Relaxed structures: In0.6875Ga0.3125As/In0.375Al0.625As0.9375Sb0.0625 on In0.5Al0.5As(001)

Each layer is strained to the substrate's lattice, and an alloy is one quasirandom cell.

Bulk In0.375Al0.625As0.9375Sb0.0625, strained in its (001) plane (10 Al, 15 As, 6 In and 1 Sb atoms), relaxed in r2SCAN+rVV10:
32
Lattice="8.3099 0 0 0 8.3099 0 0 0 11.6308" pbc="T T T"
In 4.154 0.05 0.781
In 0.001 0.052 0.781
Al 4.169 4.126 0.801
In 8.292 4.118 0.813
As 2.187 4.141 2.272
As 6.119 4.138 2.277
As 2.078 0.009 2.384
As 6.233 0.009 2.383
Al 2.113 2.105 3.678
Al 6.207 2.116 3.663
Al 2.112 6.198 3.684
Al 6.207 6.184 3.664
As 8.305 2.202 4.954
As 8.301 6.104 4.997
As 4.173 2.09 5.062
As 4.176 6.21 5.104
Al 4.246 0.02 6.414
In 8.223 0.02 6.412
Al 4.161 4.122 6.49
Al 8.306 4.123 6.481
As 2.076 4.051 7.85
As 6.233 4.059 7.855
Sb 2.172 0.077 7.979
As 6.123 0.102 7.972
Al 6.199 2.123 9.393
In 6.196 6.199 9.389
Al 2.098 2.209 9.479
In 2.107 6.097 9.478
As 8.287 2.106 10.756
As 4.17 2.215 10.864
As 8.284 6.225 10.936
As 4.178 6.122 11.045

A superlattice of the two layers (15 Al, 47 As, 6 Ga, 27 In and 1 Sb atoms), relaxed in r2SCAN:
96
Lattice="8.3099 0 0 0 8.3099 0 0 0 35.5428" pbc="T T T"
Ga 4.147 0 0.689
In 0.006 4.163 0.665
In 4.147 4.162 0.663
In 0.009 8.308 0.692
As 2.188 0 2.178
As 6.123 0.011 2.152
As 6.231 4.146 2.205
As 2.078 4.159 2.228
In 6.193 6.237 3.731
In 2.119 2.078 3.784
In 6.193 2.076 3.777
In 2.121 6.237 3.783
As 8.308 2.069 5.304
As 8.289 6.244 5.264
As 4.158 2.183 5.426
As 4.184 6.134 5.387
Ga 4.176 4.179 6.875
In 8.285 4.177 6.857
In 4.177 8.295 6.853
In 8.281 8.291 6.854
As 2.178 4.253 8.309
As 6.128 4.155 8.397
As 2.076 8.214 8.369
As 6.227 0.003 8.457
In 2.108 2.084 9.79
Ga 6.19 2.077 9.796
Ga 2.116 6.232 9.78
Ga 6.201 6.233 9.787
As 0.004 6.214 11.091
As 8.206 2.092 11.18
As 4.159 6.314 11.205
As 4.248 1.987 11.293
In 4.179 4.174 12.727
In 8.287 4.178 12.723
Ga 4.181 8.285 12.706
In 8.289 8.284 12.705
As 2.188 8.305 14.151
As 6.126 8.281 14.207
As 2.078 4.149 14.251
As 6.233 4.169 14.307
In 2.121 2.049 15.787
In 6.195 2.05 15.81
In 2.122 6.25 15.781
In 6.194 6.248 15.848
As 0.012 2.036 17.321
As 0.023 6.265 17.323
As 4.148 2.152 17.442
As 4.136 6.15 17.446
In 0.023 4.153 18.853
Al 4.145 4.154 18.865
In 0.011 8.303 18.934
In 4.152 8.304 18.934
As 6.134 4.16 20.31
As 2.19 4.159 20.366
As 2.082 8.295 20.527
As 6.238 8.293 20.509
Al 6.211 2.132 21.72
Al 2.114 2.111 21.763
Al 2.114 6.186 21.808
Al 6.211 6.163 21.767
As 8.3 2.205 23.026
As 4.183 2.097 23.131
As 8.298 6.097 23.1
As 4.183 6.201 23.204
Al 4.254 0.026 24.49
In 8.227 0.026 24.496
Al 4.166 4.115 24.57
Al 8.306 4.115 24.561
As 2.079 4.045 25.916
As 6.235 4.055 25.925
Sb 2.18 0.081 26.062
As 6.124 0.103 26.052
Al 6.2 2.131 27.461
In 2.106 6.085 27.548
In 6.195 6.19 27.458
Al 2.1 2.222 27.552
As 8.284 2.135 28.817
As 4.175 2.239 28.925
As 8.281 6.203 29.007
As 4.18 6.102 29.115
In 4.153 0.058 30.424
In 8.308 0.062 30.429
Al 4.177 4.122 30.53
In 8.275 4.115 30.549
As 2.078 0.025 32.002
As 6.229 0.026 32.009
As 2.186 4.135 31.993
As 6.11 4.133 32.048
Al 2.108 6.246 33.321
Al 6.2 6.257 33.342
Al 2.108 2.069 33.361
Al 6.2 2.057 33.387
As 0.007 2.079 34.646
As 0.005 6.236 34.619
As 4.148 6.341 34.732
As 4.145 1.975 34.759
